Relaxed structures: Pnma HfSi(110) on Fm-3m SrS(100)

4 cells of HfSi(110) on 9 of SrS(100), with [1-1-2] along [011]; the film is strained by +3.5% and −3.3% in the plane and +0.2% along its normal. The learned potential PET-MAD placed the film on the substrate, for up to three pairs of terminations. DFT then relaxed up to 6 Å on each side of the interface, with the rest of the substrate held and the rest of the film rigid, and the same atoms of each slab alone.

The interface (56 Hf, 54 S, 56 Si and 54 Sr atoms), relaxed in r2SCAN+rVV10:
220
Lattice="-12.7808 0 0 -4.2603 -12.7808 0 0 0 43.2" pbc="T T F"
S -17.038 -12.777 7.48
S -12.777 -12.777 7.48
S -8.517 -12.777 7.48
Sr -14.907 -10.648 7.526
Sr -10.647 -10.648 7.526
Sr -6.387 -10.648 7.526
S -12.777 -8.517 7.48
S -8.517 -8.517 7.48
S -4.257 -8.517 7.48
Sr -14.907 -6.388 7.526
Sr -10.647 -6.388 7.526
Sr -6.387 -6.388 7.526
S -12.777 -4.257 7.48
S -8.517 -4.257 7.48
S -4.257 -4.257 7.48
Sr -10.647 -2.128 7.526
Sr -6.387 -2.128 7.526
Sr -2.126 -2.128 7.526
Sr -17.036 -12.777 10.468
Sr -12.776 -12.777 10.468
Sr -8.516 -12.777 10.468
S -14.908 -10.646 10.483
S -10.648 -10.646 10.483
S -6.387 -10.646 10.483
Sr -12.776 -8.517 10.468
Sr -8.516 -8.517 10.468
Sr -4.255 -8.517 10.468
S -14.908 -6.386 10.483
S -10.648 -6.386 10.483
S -6.387 -6.386 10.483
Sr -12.776 -4.256 10.468
Sr -8.516 -4.256 10.468
Sr -4.255 -4.256 10.468
S -10.648 -2.126 10.483
S -6.387 -2.126 10.483
S -2.127 -2.126 10.483
Sr -14.911 -10.651 13.49
Sr -10.651 -10.651 13.49
Sr -6.39 -10.651 13.49
S -12.781 -8.521 13.49
S -8.521 -8.521 13.49
S -4.26 -8.521 13.49
Sr -10.651 -6.39 13.49
Sr -6.39 -6.39 13.49
Sr -2.13 -6.39 13.49
S -12.781 -4.26 13.49
S -8.521 -4.26 13.49
S -4.26 -4.26 13.49
Sr -10.651 -2.13 13.49
Sr -6.39 -2.13 13.49
Sr -2.13 -2.13 13.49
S -8.521 0 13.49
S -4.26 0 13.49
S 0 0 13.49
S -14.911 -10.651 16.502
S -10.651 -10.651 16.502
S -6.39 -10.651 16.502
Sr -12.781 -8.521 16.502
Sr -8.521 -8.521 16.502
Sr -4.26 -8.521 16.502
S -10.651 -6.39 16.502
S -6.39 -6.39 16.502
S -2.13 -6.39 16.502
Sr -12.781 -4.26 16.502
Sr -8.521 -4.26 16.502
Sr -4.26 -4.26 16.502
S -10.651 -2.13 16.502
S -6.39 -2.13 16.502
S -2.13 -2.13 16.502
Sr -8.521 0 16.502
Sr -4.26 0 16.502
Sr 0 0 16.502
S -12.773 -8.517 19.448
S -17.016 -12.746 19.456
Sr -10.659 -10.67 19.506
Sr -14.906 -10.616 19.479
Sr -6.396 -10.642 19.507
S -8.55 -8.509 19.495
Sr -10.672 -6.389 19.476
Sr -6.378 -6.414 19.521
Sr -2.134 -6.384 19.495
S -8.538 -4.285 19.468
S -4.251 -4.222 19.507
Sr -6.408 -2.163 19.529
Sr -10.657 -2.13 19.49
Sr -2.112 -2.091 19.528
S -8.523 -0.008 19.549
S -4.298 -0.041 19.544
S -4.256 -8.529 19.57
S -12.783 -4.243 19.574
Sr -16.891 -12.677 22.372
S -6.413 -10.725 22.423
Sr -12.775 -8.493 22.367
S -14.855 -6.35 22.381
Sr -8.657 -4.323 22.398
S -10.648 -2.096 22.402
S -10.734 -10.671 22.454
Sr -8.45 -8.646 22.481
S -6.458 -6.378 22.475
Sr -4.112 -4.341 22.452
Sr -8.662 -12.702 22.558
S -14.874 -10.506 22.588
S -10.679 -6.47 22.637
S -2.08 -1.844 22.611
Sr -8.49 -0.081 22.599
Sr -12.801 -4.163 22.707
S -6.439 -2.431 22.741
Sr -4.366 -8.402 22.781
Hf -14.647 -10.347 25.112
Hf -10.42 -6.929 25.132
Hf -6.183 -3.672 25.124
Hf -1.865 -0.842 25.08
Si -4.46 -11.271 25.369
Si -12.987 -8.007 25.424
Si -8.703 -4.72 25.471
Si -4.419 -1.557 25.458
Si -8.856 -9.005 25.613
Si -4.594 -5.785 25.577
Si -13.077 -12.322 25.659
Si -13.056 -2.773 25.654
Hf -11.481 -10.125 26.115
Hf -7.229 -6.866 26.129
Hf -2.975 -3.704 26.247
Hf -11.487 -0.573 26.198
Hf -6.601 -10.115 26.661
Hf -2.368 -6.927 26.675
Si -4.922 -7.947 26.835
Hf -10.851 -3.747 26.766
Hf -6.574 -0.527 26.754
Si -9.158 -11.148 26.876
Si -13.44 -4.801 26.913
Si -9.157 -1.599 26.916
Si -5.282 -12.346 27.347
Si -13.805 -9.141 27.371
Si -9.521 -5.923 27.417
Si -5.259 -2.722 27.419
Hf -3.548 -10.067 27.785
Hf -12.046 -6.869 27.819
Hf -7.764 -3.656 27.847
Hf -3.514 -0.47 27.831
Hf -13.598 -11.693 28.285
Hf -9.325 -8.479 28.273
Hf -5.06 -5.296 28.278
Hf -0.809 -2.12 28.292
Si -16.106 -12.626 28.731
Si -11.834 -9.434 28.709
Si -7.56 -6.235 28.72
Si -3.315 -3.034 28.76
Si -7.912 -10.609 28.98
Si -3.662 -7.433 28.979
Si -12.178 -4.244 29.021
Si -7.915 -1.028 29.015
Hf -10.49 -11.605 29.405
Hf -6.234 -8.42 29.393
Hf -1.979 -5.233 29.413
Hf -10.492 -2.028 29.418
Hf -5.648 -11.618 29.939
Hf -14.17 -8.429 29.942
Hf -9.897 -5.23 29.966
Hf -5.639 -2.021 29.968
Si -8.269 -12.615 30.379
Si -4.011 -9.435 30.364
Si -12.532 -6.247 30.376
Si -8.268 -3.038 30.385
Si -12.815 -10.624 30.666
Si -8.555 -7.429 30.666
Si -4.294 -4.234 30.666
Si -12.815 -1.038 30.666
Hf -15.314 -11.559 31.077
Hf -11.054 -8.363 31.077
Hf -6.794 -5.168 31.077
Hf -2.533 -1.973 31.077
Hf -8.357 -9.975 31.599
Hf -4.097 -6.78 31.599
Hf -12.617 -3.585 31.599
Hf -8.357 -0.39 31.599
Si -10.878 -10.923 32.019
Si -6.618 -7.728 32.019
Si -2.358 -4.533 32.019
Si -10.878 -1.338 32.019
Si -6.908 -12.083 32.258
Si -15.429 -8.887 32.258
Si -11.169 -5.692 32.258
Si -6.908 -2.497 32.258
Hf -5.284 -9.901 32.726
Hf -13.805 -6.706 32.726
Hf -9.545 -3.511 32.726
Hf -5.284 -0.316 32.726
Hf -13.174 -9.869 33.231
Hf -8.914 -6.674 33.231
Hf -4.654 -3.479 33.231
Hf -0.393 -0.283 33.231
Si -15.763 -10.866 33.619
Si -11.502 -7.671 33.619
Si -7.242 -4.475 33.619
Si -2.982 -1.28 33.619
Si -11.876 -12.036 34.111
Si -7.615 -8.841 34.111
Si -3.355 -5.646 34.111
Si -11.876 -2.451 34.111
Hf -10.139 -9.812 34.345
Hf -5.879 -6.617 34.345
Hf -1.619 -3.422 34.345
Hf -10.139 -0.226 34.345
Hf -7.391 -11.459 34.768
Hf -3.131 -8.264 34.768
Hf -11.651 -5.069 34.768
Hf -7.391 -1.874 34.768
Si -9.922 -12.346 35.419
Si -5.662 -9.151 35.419
Si -14.183 -5.956 35.419
Si -9.922 -2.761 35.419
Si -14.537 -10.446 35.664
Si -10.276 -7.25 35.664
Si -6.016 -4.055 35.664
Si -1.756 -0.86 35.664
Hf -4.333 -11.387 35.766
Hf -12.854 -8.191 35.766
Hf -8.593 -4.996 35.766
Hf -4.333 -1.801 35.766

The strained slab of Pnma HfSi(110) alone (56 Hf and 56 Si atoms), relaxed in r2SCAN+rVV10:
112
Lattice="-12.7808 0 0 -4.2603 -12.7808 0 0 0 24" pbc="T T F"
Hf -14.666 -10.238 6.741
Hf -10.405 -7.043 6.741
Hf -6.145 -3.848 6.741
Hf -1.885 -0.653 6.741
Si -4.493 -11.206 6.823
Si -13.013 -8.01 6.823
Si -8.753 -4.815 6.823
Si -4.493 -1.62 6.823
Si -13.094 -12.258 7.038
Si -8.834 -9.063 7.038
Si -4.574 -5.867 7.038
Si -13.094 -2.672 7.038
Hf -11.516 -10.084 7.675
Hf -7.256 -6.889 7.675
Hf -2.995 -3.694 7.674
Hf -11.516 -0.498 7.675
Hf -6.601 -10.086 8.173
Hf -2.341 -6.891 8.173
Hf -10.862 -3.696 8.173
Hf -6.601 -0.501 8.173
Si -9.179 -11.12 8.356
Si -4.919 -7.924 8.356
Si -13.439 -4.729 8.356
Si -9.179 -1.534 8.356
Si -5.275 -12.265 8.89
Si -13.796 -9.069 8.89
Si -9.535 -5.874 8.89
Si -5.275 -2.679 8.89
Hf -3.532 -10.019 9.279
Hf -12.053 -6.824 9.279
Hf -7.793 -3.629 9.279
Hf -3.532 -0.434 9.279
Hf -13.603 -11.645 9.75
Hf -9.342 -8.45 9.75
Hf -5.082 -5.254 9.75
Hf -0.822 -2.059 9.75
Si -16.108 -12.58 10.215
Si -11.848 -9.385 10.215
Si -7.588 -6.189 10.215
Si -3.328 -2.994 10.215
Si -7.925 -10.576 10.467
Si -3.664 -7.38 10.467
Si -12.185 -4.185 10.467
Si -7.925 -0.99 10.467
Hf -10.506 -11.57 10.875
Hf -6.245 -8.375 10.875
Hf -1.985 -5.18 10.875
Hf -10.506 -1.985 10.875
Hf -5.655 -11.571 11.435
Hf -14.176 -8.376 11.435
Hf -9.915 -5.18 11.435
Hf -5.655 -1.985 11.435
Si -8.281 -12.582 11.845
Si -4.02 -9.387 11.845
Si -12.541 -6.192 11.845
Si -8.281 -2.997 11.845
Si -12.827 -10.578 12.139
Si -8.567 -7.383 12.139
Si -4.307 -4.187 12.139
Si -12.827 -0.992 12.139
Hf -15.327 -11.512 12.549
Hf -11.066 -8.317 12.549
Hf -6.806 -5.122 12.549
Hf -2.546 -1.927 12.549
Hf -8.37 -9.929 13.071
Hf -4.109 -6.734 13.071
Hf -12.63 -3.539 13.071
Hf -8.37 -0.344 13.071
Si -10.891 -10.877 13.492
Si -6.63 -7.682 13.492
Si -2.37 -4.487 13.492
Si -10.891 -1.292 13.492
Si -6.921 -12.036 13.731
Si -15.441 -8.841 13.731
Si -11.181 -5.646 13.731
Si -6.921 -2.451 13.731
Hf -5.297 -9.855 14.199
Hf -13.817 -6.66 14.199
Hf -9.557 -3.464 14.199
Hf -5.297 -0.269 14.199
Hf -13.187 -9.823 14.704
Hf -8.926 -6.628 14.704
Hf -4.666 -3.432 14.704
Hf -0.406 -0.237 14.704
Si -15.775 -10.819 15.091
Si -11.515 -7.624 15.091
Si -7.254 -4.429 15.091
Si -2.994 -1.234 15.091
Si -11.888 -11.99 15.583
Si -7.628 -8.795 15.583
Si -3.367 -5.6 15.583
Si -11.888 -2.404 15.583
Hf -10.152 -9.766 15.818
Hf -5.891 -6.571 15.818
Hf -1.631 -3.375 15.818
Hf -10.152 -0.18 15.818
Hf -7.404 -11.413 16.241
Hf -3.143 -8.218 16.241
Hf -11.664 -5.023 16.241
Hf -7.404 -1.828 16.241
Si -9.935 -12.3 16.892
Si -5.675 -9.105 16.892
Si -14.195 -5.91 16.892
Si -9.935 -2.714 16.892
Si -14.549 -10.399 17.137
Si -10.289 -7.204 17.137
Si -6.028 -4.009 17.137
Si -1.768 -0.814 17.137
Hf -4.346 -11.34 17.239
Hf -12.866 -8.145 17.239
Hf -8.606 -4.95 17.239
Hf -4.346 -1.755 17.239

The interface (56 Hf, 54 S, 56 Si and 54 Sr atoms), relaxed in r2SCAN+rVV10:
220
Lattice="-12.7808 0 0 -4.2603 -12.7808 0 0 0 43.2" pbc="T T F"
S -17.038 -12.777 7.423
S -12.777 -12.777 7.423
S -8.517 -12.777 7.423
S -12.777 -8.517 7.423
S -8.517 -8.517 7.423
S -4.257 -8.517 7.423
S -12.777 -4.257 7.423
S -8.517 -4.257 7.423
S -4.257 -4.257 7.423
Sr -14.907 -10.648 7.469
Sr -10.647 -10.648 7.469
Sr -6.387 -10.648 7.469
Sr -14.907 -6.388 7.469
Sr -10.647 -6.388 7.469
Sr -6.387 -6.388 7.469
Sr -10.647 -2.128 7.469
Sr -6.387 -2.128 7.469
Sr -2.126 -2.128 7.469
Sr -17.036 -12.777 10.411
Sr -12.776 -12.777 10.411
Sr -8.516 -12.777 10.411
S -14.908 -10.646 10.426
S -10.648 -10.646 10.426
S -6.387 -10.646 10.426
Sr -12.776 -8.517 10.411
Sr -8.516 -8.517 10.411
Sr -4.255 -8.517 10.411
S -14.908 -6.386 10.426
S -10.648 -6.386 10.426
S -6.387 -6.386 10.426
Sr -12.776 -4.256 10.411
Sr -8.516 -4.256 10.411
Sr -4.255 -4.256 10.411
S -10.648 -2.126 10.426
S -6.387 -2.126 10.426
S -2.127 -2.126 10.426
Sr -14.911 -10.651 13.433
Sr -10.651 -10.651 13.433
Sr -6.39 -10.651 13.433
S -12.781 -8.521 13.433
S -8.521 -8.521 13.433
S -4.26 -8.521 13.433
Sr -10.651 -6.39 13.433
Sr -6.39 -6.39 13.433
Sr -2.13 -6.39 13.433
S -12.781 -4.26 13.433
S -8.521 -4.26 13.433
S -4.26 -4.26 13.433
Sr -10.651 -2.13 13.433
Sr -6.39 -2.13 13.433
Sr -2.13 -2.13 13.433
S -8.521 0 13.433
S -4.26 0 13.433
S 0 0 13.433
S -14.911 -10.651 16.445
S -10.651 -10.651 16.445
S -6.39 -10.651 16.445
Sr -12.781 -8.521 16.445
Sr -8.521 -8.521 16.445
Sr -4.26 -8.521 16.445
S -10.651 -6.39 16.445
S -6.39 -6.39 16.445
S -2.13 -6.39 16.445
Sr -12.781 -4.26 16.445
Sr -8.521 -4.26 16.445
Sr -4.26 -4.26 16.445
S -10.651 -2.13 16.445
S -6.39 -2.13 16.445
S -2.13 -2.13 16.445
Sr -8.521 0 16.445
Sr -4.26 0 16.445
Sr 0 0 16.445
S -8.495 -12.762 19.343
S -4.208 -8.482 19.303
Sr -14.865 -6.304 19.408
S -8.584 -4.29 19.43
S -12.73 -4.221 19.377
Sr -6.436 -2.163 19.371
Sr -2.139 -2.128 19.449
S -12.783 -12.757 19.491
Sr -14.927 -10.697 19.485
Sr -10.657 -10.652 19.513
Sr -6.367 -10.592 19.458
S -12.837 -8.561 19.526
S -8.522 -8.562 19.519
Sr -10.666 -6.489 19.511
Sr -6.42 -6.371 19.462
S -4.255 -4.24 19.508
Sr -10.619 -2.08 19.456
S -0.031 -0.003 19.558
Sr -4.092 -8.21 22.083
Sr -12.784 -3.976 22.247
S -6.478 -2.134 22.224
Sr -4.269 -0.149 22.152
S -6.382 -6.345 22.438
S -14.731 -6.075 22.425
Sr -8.608 -4.5 22.387
S -6.112 -10.239 22.532
S -10.707 -6.753 22.516
S -10.56 -2.097 22.525
Sr -12.868 -12.722 22.65
S -15.013 -10.704 22.606
Sr -12.888 -8.65 22.577
S -2.187 -2.019 22.616
Sr -4.347 -12.712 22.713
S -10.565 -10.945 22.694
Sr -8.542 -8.612 22.846
Sr -4.336 -4.176 22.802
Si -7.207 -2.062 24.434
Si -7.231 -11.436 24.607
Si -3.078 -8.014 24.828
Si -11.619 -4.751 24.8
Hf -14.103 -5.926 25.014
Hf -9.825 -2.673 25.009
Hf -9.732 -12.152 25.072
Hf -5.482 -9.183 25.095
Hf -15.446 -10.631 25.372
Hf -2.642 -1.192 25.389
Hf -11.215 -7.366 25.491
Si -5.141 -2.093 25.646
Si -5.125 -11.747 25.713
Si -13.684 -8.471 25.716
Si -9.456 -5.266 25.732
Hf -6.946 -4.394 25.678
Si -9.806 -9.549 26.044
Si -5.453 -6.51 26.03
Si -1.183 -3.309 26.006
Si -9.795 -0.033 26.011
Hf -12.378 -10.587 26.621
Hf -8.101 -7.403 26.646
Hf -3.841 -4.235 26.655
Hf -12.371 -1.054 26.658
Hf -7.503 -1.024 27.021
Hf -7.532 -10.621 27.09
Hf -3.228 -7.403 27.294
Hf -11.743 -4.189 27.309
Si -10.149 -11.587 27.558
Si -5.872 -8.415 27.582
Si -14.375 -5.206 27.576
Si -10.116 -2.009 27.551
Si -14.699 -9.646 27.812
Si -10.435 -6.43 27.841
Si -6.162 -3.199 27.844
Si -1.931 -0.054 27.792
Hf -4.453 -10.569 28.233
Hf -4.453 -0.967 28.226
Hf -12.962 -7.368 28.253
Hf -8.691 -4.163 28.256
Hf -14.494 -12.189 28.714
Hf -10.238 -8.994 28.728
Hf -5.972 -5.789 28.717
Hf -1.711 -2.597 28.71
Si -12.756 -9.912 29.193
Si -8.489 -6.721 29.2
Si -4.225 -3.512 29.196
Si -12.76 -0.317 29.189
Si -8.762 -1.514 29.449
Si -8.795 -11.117 29.469
Si -4.561 -7.929 29.52
Si -13.075 -4.719 29.524
Hf -11.416 -12.11 29.866
Hf -7.164 -8.931 29.885
Hf -2.9 -5.725 29.897
Hf -11.408 -2.513 29.886
Hf -6.557 -12.149 30.43
Hf -15.077 -8.954 30.43
Hf -10.817 -5.759 30.43
Hf -6.557 -2.563 30.43
Si -4.918 -9.955 30.837
Si -13.438 -6.759 30.837
Si -9.178 -3.564 30.837
Si -4.918 -0.369 30.837
Si -13.747 -11.145 31.112
Si -9.487 -7.95 31.112
Si -5.227 -4.755 31.112
Si -0.967 -1.56 31.112
Hf -16.255 -12.064 31.584
Hf -11.994 -8.868 31.584
Hf -7.734 -5.673 31.584
Hf -3.474 -2.478 31.584
Hf -9.288 -10.507 32.054
Hf -5.028 -7.312 32.054
Hf -13.548 -4.117 32.054
Hf -9.288 -0.921 32.054
Si -11.82 -11.448 32.456
Si -7.559 -8.253 32.456
Si -3.299 -5.058 32.456
Si -11.82 -1.863 32.456
Si -7.846 -12.633 32.74
Si -3.585 -9.437 32.74
Si -12.106 -6.242 32.74
Si -7.846 -3.047 32.74
Hf -6.21 -10.434 33.166
Hf -14.731 -7.239 33.166
Hf -10.47 -4.043 33.166
Hf -6.21 -0.848 33.166
Hf -14.109 -10.371 33.661
Hf -9.849 -7.176 33.661
Hf -5.588 -3.981 33.661
Hf -1.328 -0.785 33.661
Si -3.912 -11.35 34.294
Si -12.433 -8.155 34.294
Si -8.173 -4.96 34.294
Si -3.912 -1.765 34.294
Si -12.778 -12.482 34.591
Si -8.518 -9.287 34.591
Si -4.258 -6.091 34.591
Si -12.778 -2.896 34.591
Hf -10.998 -10.352 34.7
Hf -6.737 -7.156 34.7
Hf -2.477 -3.961 34.7
Hf -10.998 -0.766 34.7
Hf -8.301 -11.879 35.188
Hf -4.041 -8.684 35.188
Hf -12.561 -5.489 35.188
Hf -8.301 -2.294 35.188
Si -6.541 -9.74 35.812
Si -2.281 -6.545 35.812
Si -10.801 -3.349 35.812
Si -6.541 -0.154 35.812

The strained slab of Pnma HfSi(110) alone (56 Hf and 56 Si atoms), relaxed in r2SCAN+rVV10:
112
Lattice="-12.7808 0 0 -4.2603 -12.7808 0 0 0 25.6" pbc="T T F"
Si -7.152 -11.249 7.136
Si -2.891 -8.054 7.136
Si -11.412 -4.859 7.136
Si -7.152 -1.663 7.136
Hf -9.671 -12.307 7.763
Hf -5.411 -9.112 7.762
Hf -13.932 -5.917 7.762
Hf -9.671 -2.722 7.762
Hf -15.504 -10.622 8.239
Hf -11.243 -7.427 8.239
Hf -6.983 -4.232 8.239
Hf -2.723 -1.037 8.239
Si -5.17 -11.707 8.321
Si -13.691 -8.512 8.321
Si -9.431 -5.317 8.321
Si -5.171 -2.122 8.321
Si -9.81 -9.622 8.65
Si -5.55 -6.427 8.65
Si -1.289 -3.232 8.65
Si -9.81 -0.037 8.65
Hf -12.393 -10.605 9.291
Hf -8.133 -7.41 9.291
Hf -3.873 -4.215 9.291
Hf -12.393 -1.02 9.291
Hf -7.514 -10.571 9.755
Hf -3.254 -7.376 9.755
Hf -11.774 -4.181 9.755
Hf -7.514 -0.986 9.756
Si -10.144 -11.568 10.201
Si -5.884 -8.373 10.201
Si -14.404 -5.178 10.201
Si -10.144 -1.982 10.201
Si -6.172 -12.757 10.49
Si -14.692 -9.562 10.49
Si -10.432 -6.366 10.491
Si -6.172 -3.171 10.49
Hf -4.442 -10.51 10.892
Hf -12.963 -7.315 10.892
Hf -8.702 -4.12 10.891
Hf -4.442 -0.924 10.892
Hf -14.505 -12.137 11.36
Hf -10.245 -8.941 11.36
Hf -5.984 -5.746 11.36
Hf -1.724 -2.551 11.36
Si -12.75 -9.859 11.842
Si -8.49 -6.663 11.842
Si -4.229 -3.468 11.842
Si -12.75 -0.273 11.842
Si -8.796 -11.059 12.109
Si -4.535 -7.863 12.109
Si -13.056 -4.668 12.109
Si -8.796 -1.473 12.109
Hf -11.418 -12.067 12.517
Hf -7.158 -8.871 12.517
Hf -2.898 -5.676 12.517
Hf -11.418 -2.481 12.517
Hf -6.559 -12.089 13.066
Hf -15.079 -8.894 13.066
Hf -10.819 -5.699 13.066
Hf -6.559 -2.504 13.066
Si -4.92 -9.895 13.473
Si -13.44 -6.7 13.473
Si -9.18 -3.504 13.473
Si -4.92 -0.309 13.473
Si -13.749 -11.085 13.748
Si -9.489 -7.89 13.748
Si -5.229 -4.695 13.748
Si -0.969 -1.5 13.748
Hf -16.256 -12.004 14.22
Hf -11.996 -8.809 14.22
Hf -7.736 -5.613 14.22
Hf -3.476 -2.418 14.22
Hf -9.29 -10.447 14.69
Hf -5.029 -7.252 14.69
Hf -13.55 -4.057 14.69
Hf -9.29 -0.862 14.69
Si -11.822 -11.389 15.092
Si -7.561 -8.193 15.092
Si -3.301 -4.998 15.092
Si -11.822 -1.803 15.092
Si -7.848 -12.573 15.376
Si -3.587 -9.377 15.376
Si -12.108 -6.182 15.376
Si -7.848 -2.987 15.376
Hf -6.212 -10.374 15.803
Hf -14.732 -7.179 15.803
Hf -10.472 -3.983 15.803
Hf -6.212 -0.788 15.803
Hf -14.111 -10.311 16.297
Hf -9.851 -7.116 16.297
Hf -5.59 -3.921 16.297
Hf -1.33 -0.726 16.297
Si -3.914 -11.29 16.93
Si -12.435 -8.095 16.93
Si -8.175 -4.9 16.93
Si -3.914 -1.705 16.93
Si -12.78 -12.422 17.227
Si -8.52 -9.227 17.227
Si -4.26 -6.031 17.227
Si -12.78 -2.836 17.227
Hf -10.999 -10.292 17.336
Hf -6.739 -7.097 17.336
Hf -2.479 -3.901 17.336
Hf -10.999 -0.706 17.336
Hf -8.303 -11.819 17.824
Hf -4.043 -8.624 17.824
Hf -12.563 -5.429 17.824
Hf -8.303 -2.234 17.824
Si -6.543 -9.68 18.448
Si -2.283 -6.485 18.448
Si -10.803 -3.289 18.448
Si -6.543 -0.094 18.448
